Relaxed point defects in RbY2CuS4 (Cmcm)

Each is one defect in a periodic cell, named by the atoms that it adds and removes. Nearby atoms may have rearranged, and its site needn't be the most stable one. Unless it was free, the lattice is the bulk crystal's, which may come from another functional.

Cu in place of one S atom (Cu11Rb10S39Y20, charge +3), loosely relaxed in r2SCAN:
80
Lattice="-9.9379 -6.8532 0 9.9379 -6.8532 0 0 0 13.7475" pbc="T T T"
S -5.969 -6.797 0.041
S 5.976 -6.794 0.042
S 0.005 -13.652 0.064
Y 0.011 -8.518 0.251
Y -3.994 -8.591 0.838
Y 4 -8.593 0.83
Y -1.992 -1.83 0.868
Y 1.999 -1.828 0.871
S -1.805 -10.18 1.518
S 1.825 -10.191 1.502
S -4.026 -3.528 1.5
S 0.002 -3.55 1.506
S 4.033 -3.528 1.506
Cu 0.017 -9.71 2.804
Rb -6.019 -5.38 3.424
Rb -1.966 -5.395 3.429
Rb 1.965 -5.395 3.431
Rb 6.019 -5.382 3.43
Cu -2.324 -9.271 3.495
Cu 2.341 -9.268 3.483
Cu -5.961 -9.149 3.462
Cu 5.96 -9.15 3.455
S 7.929 -7.951 3.455
S -7.93 -7.948 3.458
S -4.013 -7.846 3.461
S 4.021 -7.838 3.452
Cu 0 -2.294 3.455
Rb -0.004 -12.475 3.635
S -1.888 -10.31 5.396
S 1.87 -10.299 5.377
S -4.02 -3.571 5.382
S -0.004 -3.588 5.381
S 4.013 -3.573 5.386
Y -1.996 -1.871 6.039
Y 1.99 -1.874 6.041
Y -3.996 -8.658 6.079
Y 3.986 -8.654 6.071
Y -0.004 -8.668 6.385
S -5.976 -6.84 6.867
S -1.974 -6.822 6.866
S 1.967 -6.82 6.865
S 5.963 -6.844 6.868
S -0.004 -0.005 6.879
Y -2.016 -11.928 7.735
Y 2.003 -11.925 7.73
Y -3.992 -4.986 7.737
Y 3.984 -4.987 7.743
Y -0.004 -4.946 7.757
S -3.935 -10.146 8.372
S 3.923 -10.146 8.362
S -2.014 -3.266 8.384
S 2.007 -3.267 8.387
S -0.004 -10.198 8.453
Cu -0.001 -11.579 10.272
Rb -5.906 -8.316 10.308
Rb -2.029 -8.254 10.267
Rb 2.028 -8.254 10.263
Rb 5.904 -8.317 10.299
S -7.925 -5.845 10.311
S 0 -5.768 10.333
S 7.925 -5.846 10.318
S -3.998 -5.741 10.325
S 3.998 -5.74 10.331
Cu -5.997 -4.538 10.329
Cu -1.991 -4.542 10.329
Cu 1.993 -4.542 10.333
Cu 5.996 -4.538 10.339
Rb 0 -1.475 10.286
S 0.004 -10.209 12.084
S -2.019 -3.207 12.242
S 2.026 -3.205 12.245
S -3.879 -10.106 12.291
S 3.891 -10.105 12.281
Y -1.985 -11.928 12.869
Y 2 -11.926 12.866
Y -4.006 -4.928 12.884
Y 0.004 -4.857 12.861
Y 4.011 -4.924 12.887
S -1.995 -6.743 13.74
S 2.005 -6.737 13.743

Cu in place of one S atom (Cu11Rb10S39Y20, charge -1), loosely relaxed in r2SCAN:
80
Lattice="-9.9379 -6.8532 0 9.9379 -6.8532 0 0 0 13.7475" pbc="T T T"
Y -3.956 -8.662 0.821
Y -0.001 -8.695 0.821
Y 3.96 -8.667 0.819
Y -2.099 -1.851 0.819
Y 2.098 -1.849 0.821
S -1.985 -10.43 1.498
S 1.979 -10.43 1.498
S -4.02 -3.587 1.507
S 4.02 -3.583 1.505
S 0 -3.505 1.457
Rb 0 -12.25 3.427
Cu -5.961 -9.131 3.435
Cu -1.996 -9.128 3.422
Cu 1.994 -9.13 3.422
Cu 5.962 -9.132 3.434
S -7.944 -7.914 3.435
S -3.973 -7.899 3.438
S -0.001 -7.909 3.433
S 3.973 -7.901 3.436
S 7.945 -7.914 3.432
Rb -5.977 -5.392 3.422
Rb -1.977 -5.377 3.409
Rb 1.979 -5.378 3.409
Rb 5.977 -5.393 3.421
Cu 0.001 -2.268 3.417
S -1.985 -10.419 5.37
S 1.986 -10.419 5.371
S -3.976 -3.565 5.373
S 0.001 -3.575 5.365
S 3.977 -3.568 5.373
Y -3.97 -8.693 6.01
Y 0.002 -8.695 6.009
Y 3.971 -8.692 6.01
Y -1.977 -1.846 6.006
Y 1.982 -1.846 6.007
S 0 -13.702 6.869
S -5.967 -6.859 6.865
S -1.982 -6.855 6.866
S 1.981 -6.851 6.866
S 5.969 -6.86 6.863
Y -1.989 -11.862 7.726
Y 1.985 -11.864 7.725
Y -3.975 -5.018 7.723
Y -0.002 -5.013 7.724
Y 3.976 -5.019 7.722
S -3.979 -10.138 8.361
S -0.001 -10.14 8.365
S 3.978 -10.141 8.36
S -1.987 -3.29 8.36
S 1.987 -3.291 8.36
Cu 0 -11.448 10.317
Rb -5.975 -8.318 10.314
Rb -1.979 -8.334 10.327
Rb 1.978 -8.335 10.327
Rb 5.977 -8.32 10.313
S -7.944 -5.799 10.3
S -3.973 -5.811 10.295
S 0.001 -5.802 10.299
S 3.973 -5.813 10.294
S 7.944 -5.798 10.297
Cu -5.962 -4.578 10.294
Cu -1.993 -4.582 10.306
Cu 1.997 -4.583 10.306
Cu 5.962 -4.579 10.294
Rb 0 -1.464 10.311
S -4.019 -10.133 12.229
S 4.02 -10.13 12.227
S -1.979 -3.285 12.233
S 1.984 -3.284 12.233
S 0 -10.209 12.276
Y -2.095 -11.865 12.911
Y 2.097 -11.863 12.913
Y 3.953 -5.051 12.912
Y -3.956 -5.047 12.914
Y 0.002 -5.02 12.913
S -5.882 -6.854 13.743
S -1.963 -6.855 13.743
S 1.964 -6.861 13.74
S 5.881 -6.855 13.734
Cu 0 -0.003 13.742

Cu in place of one S atom (Cu11Rb10S39Y20, charge +2, atomic moments summing to 0.6 μB), loosely relaxed in r2SCAN:
80
Lattice="-9.9379 -6.8532 0 9.9379 -6.8532 0 0 0 13.7475" pbc="T T T"
S 0 -13.659 0.049
S -5.972 -6.799 0.04
S 5.973 -6.799 0.038
Y 0 -8.521 0.346
Y -3.981 -8.619 0.856
Y 3.981 -8.618 0.855
Y -1.996 -1.827 0.869
Y 1.995 -1.826 0.87
S -1.816 -10.216 1.533
S 1.815 -10.215 1.531
S -4.013 -3.538 1.504
S -0.001 -3.547 1.503
S 4.011 -3.537 1.505
Cu 0.002 -9.37 2.937
Rb -6.012 -5.371 3.413
Rb -1.935 -5.448 3.425
Rb 1.936 -5.448 3.425
Rb 6.012 -5.37 3.415
Rb 0 -12.382 3.532
Cu -5.985 -9.15 3.458
Cu -2.306 -9.208 3.524
Cu 2.311 -9.211 3.523
Cu 5.986 -9.152 3.458
S -7.943 -7.928 3.455
S 7.944 -7.929 3.454
S -4.043 -7.846 3.464
S 4.045 -7.847 3.463
Cu 0 -2.287 3.452
S -1.949 -10.383 5.395
S 1.951 -10.384 5.394
S -3.989 -3.586 5.378
S 0.001 -3.589 5.374
S 3.991 -3.585 5.378
Y -1.985 -1.868 6.035
Y 1.988 -1.867 6.035
Y -4 -8.682 6.071
Y 4.002 -8.681 6.071
Y 0.001 -8.694 6.197
S -5.967 -6.857 6.886
S 5.969 -6.858 6.885
S -1.972 -6.846 6.854
S 1.973 -6.846 6.853
S 0 -0.006 6.877
Y -2.007 -11.911 7.734
Y 2.006 -11.911 7.734
Y -3.977 -5.004 7.731
Y -0.001 -4.989 7.737
Y 3.977 -5.005 7.731
S -3.958 -10.154 8.376
S 0 -10.172 8.386
S 3.959 -10.154 8.376
S -1.996 -3.286 8.378
S 1.995 -3.287 8.378
Rb -2.016 -8.273 10.246
Rb 2.016 -8.274 10.245
Cu 0 -11.514 10.262
Rb -5.93 -8.31 10.3
Rb 5.931 -8.31 10.301
S -7.937 -5.816 10.33
S -3.988 -5.758 10.326
S 0 -5.776 10.33
S 3.989 -5.758 10.328
S 7.937 -5.816 10.33
Cu -1.989 -4.552 10.329
Cu 1.991 -4.552 10.33
Cu -5.983 -4.549 10.341
Cu 5.984 -4.548 10.34
Rb 0 -1.464 10.284
S 0.001 -10.171 12.113
S -2.014 -3.216 12.243
S 2.016 -3.216 12.243
S -3.907 -10.103 12.284
S 3.909 -10.104 12.284
Y -1.987 -11.89 12.898
Y 1.988 -11.889 12.898
Y -4 -4.943 12.889
Y 0.001 -4.874 12.864
Y 4.002 -4.942 12.89
S -2.001 -6.752 13.735
S 2.001 -6.75 13.738

Cu in place of one Y atom (Cu11Rb10S40Y19, charge -2), relaxed in r2SCAN:
80
Lattice="-9.9379 -6.8532 0 9.9379 -6.8532 0 0 0 13.7475" pbc="T T T"
Cu -0.001 -10.029 0.683
Y -3.835 -8.653 0.831
Y 3.836 -8.652 0.832
Y -2.017 -1.827 0.823
Y 2.018 -1.828 0.823
S -4.021 -3.505 1.487
S 0 -3.526 1.489
S 4.021 -3.505 1.487
S -2 -10.473 1.551
S 1.999 -10.47 1.551
Cu -5.958 -9.112 3.444
Cu 5.959 -9.112 3.444
S -7.948 -7.895 3.438
S 7.95 -7.895 3.438
Rb -5.944 -5.381 3.423
Rb -1.969 -5.402 3.36
Rb 1.971 -5.402 3.361
Rb 5.945 -5.382 3.425
Cu 0 -2.266 3.443
Rb 0.001 -12.22 3.468
Cu -1.953 -9.111 3.467
Cu 1.953 -9.11 3.467
S -3.959 -7.903 3.451
S 0 -7.901 3.526
S 3.96 -7.903 3.451
S -2.006 -10.441 5.402
S 2.009 -10.441 5.402
S -3.967 -3.57 5.372
S 0.001 -3.569 5.373
S 3.97 -3.57 5.372
Y -3.961 -8.7 6.014
Y 0.002 -8.688 5.977
Y 3.966 -8.7 6.014
Y -1.99 -1.841 6.011
Y 1.994 -1.842 6.01
S -5.959 -6.855 6.876
S -2.001 -6.851 6.918
S 2.002 -6.851 6.917
S 5.961 -6.855 6.875
S 0.001 -0.01 6.872
Y -1.982 -11.857 7.744
Y 1.981 -11.857 7.744
Y -3.98 -5.005 7.728
Y 0 -5.013 7.73
Y 3.978 -5.005 7.728
S 0 -10.153 8.393
S -3.972 -10.13 8.374
S 3.972 -10.129 8.375
S -1.988 -3.276 8.362
S 1.989 -3.276 8.362
Cu 0.001 -11.5 10.289
Rb -5.941 -8.325 10.329
Rb -1.97 -8.291 10.344
Rb 1.972 -8.291 10.346
Rb 5.943 -8.326 10.33
S -7.931 -5.84 10.305
S -3.985 -5.772 10.304
S 0.002 -5.766 10.316
S 3.987 -5.773 10.304
S 7.932 -5.84 10.305
Cu -5.984 -4.569 10.311
Cu -1.996 -4.556 10.309
Cu 2 -4.556 10.309
Cu 5.986 -4.569 10.31
Rb 0.001 -1.479 10.323
S 0.001 -10.166 12.179
S -3.941 -10.108 12.236
S 3.945 -10.109 12.237
S 1.971 -3.273 12.249
S -1.967 -3.274 12.25
Y -1.978 -11.83 12.914
Y 1.98 -11.83 12.915
Y -3.979 -4.972 12.914
Y 3.982 -4.972 12.913
Y 0.001 -5.105 12.971
S -5.966 -6.84 13.739
S 5.968 -6.839 13.738
S -2.108 -6.726 13.713
S 2.11 -6.723 13.716
S 0.001 -0.018 13.737

Cu in place of one Y atom (Cu11Rb10S40Y19, charge -1, atomic moments summing to 0.9 μB), relaxed in r2SCAN:
80
Lattice="-9.9379 -6.8532 0 9.9379 -6.8532 0 0 0 13.7475" pbc="T T T"
S -0.001 -0.012 0.005
Cu -0.002 -10.024 0.682
Y -3.871 -8.616 0.805
Y 3.866 -8.614 0.819
Y -2.011 -1.838 0.833
Y 2.011 -1.84 0.828
S -1.992 -10.426 1.529
S 1.979 -10.418 1.542
S -4.027 -3.5 1.488
S -0.001 -3.533 1.494
S 4.026 -3.504 1.479
Cu -5.953 -9.114 3.436
Cu -1.919 -9.099 3.44
Cu 5.96 -9.114 3.449
S -7.944 -7.899 3.435
S -3.948 -7.92 3.442
S 7.95 -7.897 3.439
Rb -5.941 -5.383 3.418
Rb -1.972 -5.399 3.362
Rb 1.977 -5.396 3.361
Rb 5.946 -5.381 3.416
Cu 0.002 -2.268 3.446
Rb 0.003 -12.234 3.477
Cu 1.949 -9.094 3.47
S 0.007 -7.9 3.533
S 3.961 -7.912 3.453
S -1.997 -10.432 5.391
S 2.005 -10.435 5.398
S -3.97 -3.571 5.376
S 0.002 -3.574 5.373
S 3.975 -3.57 5.37
Y -3.971 -8.697 6.021
Y 0 -8.677 6.013
Y 3.976 -8.697 6.03
Y -1.985 -1.849 6.012
Y 1.991 -1.849 6.009
S -5.96 -6.855 6.877
S -1.999 -6.854 6.916
S 2 -6.855 6.919
S 5.964 -6.854 6.876
S 0.003 -0.007 6.872
Y -1.99 -11.865 7.717
Y 1.992 -11.864 7.723
Y -3.972 -5.004 7.728
Y 0 -5.008 7.733
Y 3.973 -5.005 7.723
S 0 -10.165 8.401
S -3.965 -10.132 8.368
S 3.967 -10.134 8.379
S -1.988 -3.275 8.364
S 1.99 -3.275 8.36
Cu -0.007 -11.522 10.295
Rb -5.943 -8.325 10.323
Rb -1.972 -8.286 10.348
Rb 5.94 -8.329 10.33
S -7.937 -5.822 10.318
S -3.987 -5.766 10.309
S 0 -5.767 10.318
S 3.986 -5.77 10.302
S 7.932 -5.833 10.306
Cu -5.988 -4.568 10.324
Cu -1.996 -4.554 10.315
Cu 1.997 -4.555 10.307
Cu 5.987 -4.569 10.302
Rb 0.001 -1.486 10.32
Rb 1.97 -8.289 10.357
S -0.006 -10.206 12.2
S -3.93 -10.122 12.237
S 1.967 -3.272 12.248
S 3.928 -10.12 12.252
S -1.965 -3.271 12.254
Y -2.007 -11.881 12.906
Y 2.001 -11.876 12.92
Y -3.966 -4.964 12.914
Y 3.966 -4.965 12.905
Y 0.001 -5.105 12.968
S -5.971 -6.834 13.742
S 5.967 -6.836 13.74
S -2.108 -6.727 13.709
S 2.108 -6.725 13.712

One Cu vacancy (Cu19Rb20S80Y40, charge -1), relaxed in r2SCAN:
159
Lattice="-7.9503 13.7065 0 -5.9627 -6.8532 13.7475 5.9627 6.8532 13.7475" pbc="T T T"
S -0.005 0.011 -0.001
S -1.983 3.304 1.497
Rb -0.002 1.48 3.436
Cu -1.984 4.596 3.436
S -3.967 5.823 3.436
Rb -5.968 8.323 3.437
Cu -7.964 11.427 3.436
S -5.995 12.659 3.437
S -1.984 3.304 5.375
S -7.957 10.146 5.379
S -4.002 10.136 5.378
Y -1.988 -1.834 6.024
Y -3.97 5.027 6.025
Y -0.001 5.035 6.027
Y -5.961 11.871 6.023
S -3.968 0.012 6.87
S -0.006 0.012 6.873
S -5.971 6.854 6.874
S -1.995 6.858 6.883
S -3.986 13.708 6.879
Y -5.969 1.846 7.722
Y -1.989 1.855 7.723
Y -7.95 8.699 7.725
Y -3.976 8.707 7.725
Y 0.002 8.729 7.708
Y -5.956 15.551 7.717
S -7.955 3.569 8.368
S -3.975 3.572 8.365
S 0.005 3.568 8.366
S -9.938 10.422 8.371
S -5.971 10.422 8.376
S -2.006 10.426 8.374
S -3.972 17.273 8.368
Rb -3.977 -1.456 10.316
S -5.96 1.065 10.297
S -1.982 1.058 10.303
Cu -7.953 2.282 10.31
Cu -3.97 2.284 10.308
Cu 0.004 2.282 10.307
Rb -9.943 5.387 10.311
Rb -5.964 5.384 10.322
Rb -1.982 5.396 10.311
Rb 1.986 5.397 10.303
S -11.923 7.911 10.311
S -7.952 7.908 10.312
S -3.978 7.907 10.314
S 0.003 7.918 10.322
Cu -9.936 9.134 10.311
Cu -5.964 9.13 10.314
Cu -1.99 9.135 10.311
Cu 1.993 9.138 10.312
Rb -7.949 12.241 10.317
Rb -3.981 12.24 10.31
Rb -0.001 12.238 10.298
S -5.961 14.764 10.308
S -1.989 14.761 10.308
Cu -3.974 15.987 10.309
S -7.969 3.573 12.246
S -3.956 3.575 12.244
S 0.009 3.57 12.246
S -3.975 17.276 12.249
S -5.958 -3.284 12.253
S -9.935 10.419 12.252
S -5.965 10.41 12.258
S -1.992 10.423 12.252
S 1.987 10.425 12.255
Y -9.938 1.853 12.896
Y -5.961 1.875 12.911
Y -1.989 1.856 12.897
Y -11.919 8.698 12.902
Y -7.953 8.682 12.909
Y -3.971 8.683 12.905
Y -0.007 8.699 12.897
Y 3.975 8.709 12.896
Y -5.963 15.552 12.897
Y -1.986 15.552 12.895
S -7.957 0.005 13.737
S -3.964 -0.001 13.737
S -9.949 6.855 13.742
S -1.978 6.855 13.742
S 1.996 6.865 13.748
S -7.945 13.707 13.743
S -3.975 13.71 13.747
S -0.009 13.707 13.746
S -5.962 6.862 13.756
Y -5.963 -1.819 14.593
Y -1.986 -1.835 14.597
Y -11.924 5.018 14.598
Y -0.001 5.02 14.597
Y 3.975 5.019 14.596
Y -5.963 11.86 14.597
Y -1.992 11.86 14.595
Y 1.993 11.88 14.595
Y -7.932 4.995 14.657
Y -3.992 4.994 14.657
S -3.98 -3.549 15.244
S -9.963 3.283 15.242
S -5.963 3.281 15.2
S -1.96 3.282 15.243
S 1.994 3.293 15.241
S -7.951 10.146 15.248
S -3.98 10.14 15.247
S 0.007 10.157 15.245
S -1.994 16.999 15.241
Cu -3.977 -2.26 17.184
S -5.961 -1.035 17.184
S -1.991 -1.036 17.184
Rb -7.917 1.532 17.184
Rb -4.006 1.531 17.184
Rb 0.006 1.471 17.184
Cu -9.977 4.584 17.189
Cu -1.949 4.592 17.171
Cu 2.001 4.575 17.184
S -8.02 5.79 17.184
S -3.906 5.792 17.184
S 0.033 5.807 17.184
S 3.976 5.808 17.184
Rb -9.952 8.322 17.184
Rb -5.967 8.25 17.184
Rb -1.972 8.324 17.184
Rb 1.994 8.334 17.184
Cu -7.955 11.438 17.184
Cu -3.98 11.427 17.184
Cu 0.007 11.448 17.184
S -5.964 12.657 17.184
S -1.993 12.654 17.184
Rb -3.975 15.176 17.184
S -3.981 -3.548 19.124
S -1.961 3.284 19.125
S 1.993 3.293 19.126
S -7.951 10.146 19.12
S -3.981 10.141 19.122
S 0.006 10.158 19.123
S -5.963 3.282 19.168
Y -7.932 4.994 19.711
Y -3.992 4.996 19.711
Y -1.986 -1.835 19.771
Y -0.001 5.019 19.769
Y -5.963 11.861 19.771
Y -1.992 11.861 19.773
S -3.964 -0.001 20.629
S -5.964 6.862 20.612
S -1.977 6.856 20.624
S -7.945 13.708 20.624
S -3.975 13.71 20.62
Y -1.989 1.857 21.47
Y -7.954 8.683 21.459
Y -3.972 8.682 21.463
Y -5.963 15.553 21.471
S -3.955 3.575 22.122
S 0.01 3.57 22.121
S -5.964 10.411 22.11
S -1.982 1.059 24.063
Cu 0.004 2.283 24.06
Rb -1.983 5.397 24.056
S -3.978 7.908 24.053
Cu -5.964 9.131 24.054
Rb -7.95 12.242 24.051
S -5.971 10.422 25.992

One Rb vacancy (Cu20Rb19S80Y40, charge -1), relaxed in r2SCAN:
159
Lattice="-7.9503 13.7065 0 -5.9627 -6.8532 13.7475 5.9627 6.8532 13.7475" pbc="T T T"
S -1.983 3.287 1.493
Cu -1.961 4.549 3.437
S -3.966 5.79 3.437
Rb -5.958 8.319 3.437
Cu -7.95 11.43 3.437
S -6.003 12.682 3.437
S -1.983 3.287 5.381
S -7.949 10.137 5.376
S -3.984 10.155 5.376
Y -1.97 -1.82 6.003
Y -3.956 4.998 6.02
Y 0.001 4.979 6.002
Y -5.981 11.888 6.003
S -3.978 0 6.881
S -5.963 6.85 6.874
S -1.988 6.857 6.873
S -3.972 13.705 6.881
S -7.949 13.664 6.973
Y -5.957 1.842 7.721
Y -1.972 1.839 7.702
Y -7.95 8.701 7.72
Y -3.977 8.696 7.714
Y 0 8.687 7.716
Y -5.975 15.547 7.705
S -7.95 3.562 8.37
S -3.972 3.558 8.373
S 0.001 3.566 8.375
S -9.937 10.415 8.363
S -5.959 10.412 8.364
S -1.985 10.414 8.367
S -3.976 17.267 8.373
Rb -3.971 -1.469 10.308
S -5.963 1.053 10.312
S -1.987 1.059 10.312
Cu -7.949 2.277 10.312
Cu -3.975 2.276 10.314
Cu 0.002 2.278 10.315
Rb -9.943 5.386 10.318
Rb -5.962 5.383 10.31
Rb -1.987 5.383 10.307
Rb 1.992 5.385 10.313
S -11.923 7.911 10.308
S -7.948 7.905 10.31
S -3.974 7.908 10.309
S 0 7.906 10.309
Cu -9.935 9.131 10.307
Cu -5.962 9.132 10.309
Cu -1.986 9.13 10.309
Cu 1.988 9.129 10.307
Rb -7.952 12.242 10.299
Rb -3.98 12.239 10.303
Rb 0.001 12.236 10.311
S -5.961 14.764 10.312
S -1.985 14.758 10.31
Cu -3.972 15.984 10.315
S -5.962 -3.288 12.246
S -9.939 10.414 12.248
S 1.99 10.411 12.248
S -7.948 3.561 12.255
S -3.978 3.563 12.256
S -0.001 3.565 12.257
S -5.963 10.416 12.252
S -1.987 10.415 12.251
S -3.974 17.268 12.258
Y -9.94 1.843 12.907
Y -5.963 1.833 12.905
Y -1.988 1.837 12.898
Y -11.937 8.694 12.916
Y -7.957 8.698 12.898
Y -3.976 8.696 12.897
Y 0.006 8.696 12.9
Y 3.99 8.692 12.918
Y -5.959 15.553 12.899
Y -1.988 15.554 12.901
S -7.951 0.004 13.747
S -3.975 0.005 13.748
S -9.934 6.852 13.74
S -5.962 6.855 13.747
S -1.988 6.854 13.747
S 1.984 6.853 13.739
S -3.976 13.699 13.75
S 0 13.703 13.747
S 0.001 0.001 13.75
Y -5.962 -1.875 14.62
Y -2.006 -1.854 14.601
Y -11.943 5.035 14.618
Y -7.959 5.015 14.6
Y -3.975 5.013 14.597
Y 0.011 5.014 14.601
Y 3.992 5.033 14.619
Y -5.97 11.862 14.597
Y -1.981 11.861 14.597
Y 2.007 11.851 14.601
S -3.979 -3.565 15.241
S -9.946 3.301 15.246
S -5.965 3.297 15.245
S -1.985 3.297 15.245
S 1.995 3.299 15.247
S -7.953 10.139 15.246
S -3.976 10.142 15.242
S 0.002 10.137 15.245
S -1.986 16.99 15.246
Cu -4.001 -2.303 17.184
S -1.997 -1.059 17.184
S -5.963 -1.038 17.184
Rb -7.957 1.471 17.185
Rb -3.973 1.467 17.185
Rb 0.002 1.467 17.184
Cu -9.98 4.605 17.184
Cu -5.971 4.588 17.184
Cu -1.978 4.588 17.184
Cu 2.029 4.604 17.184
S -7.966 5.81 17.184
S -3.975 5.804 17.184
S 0.016 5.81 17.185
S 4.016 5.828 17.185
Rb -10.033 8.324 17.184
Rb -5.971 8.322 17.184
Rb -1.978 8.323 17.184
Rb 2.083 8.323 17.185
Cu -7.958 11.427 17.184
Cu -3.976 11.427 17.184
Cu 0.005 11.426 17.184
S -5.965 12.648 17.184
S -1.986 12.648 17.184
Rb -3.974 15.175 17.185
S -3.979 -3.565 19.128
S -5.965 3.297 19.123
S -1.986 3.298 19.124
S 1.995 3.3 19.122
S -7.953 10.139 19.123
S -3.976 10.142 19.126
S 0.002 10.138 19.123
Y -2.006 -1.854 19.768
Y -7.959 5.015 19.769
Y -3.976 5.013 19.772
Y 0.011 5.014 19.768
Y -5.97 11.862 19.772
Y -1.981 11.862 19.772
S -3.974 0.005 20.621
S 0.001 0.002 20.619
S -5.962 6.856 20.622
S -1.988 6.854 20.621
S -3.976 13.699 20.619
Y -1.988 1.838 21.471
Y -7.957 8.698 21.47
Y -3.976 8.696 21.471
Y -5.958 15.553 21.47
S -3.977 3.563 22.112
S -0.001 3.564 22.112
S -5.963 10.416 22.117
S -1.987 1.059 24.056
Cu 0.002 2.278 24.054
Rb -1.987 5.383 24.061
S -3.974 7.908 24.059
Cu -5.962 9.132 24.06
Rb -7.952 12.242 24.07
S -5.959 10.412 26.005
S -7.95 13.664 27.396
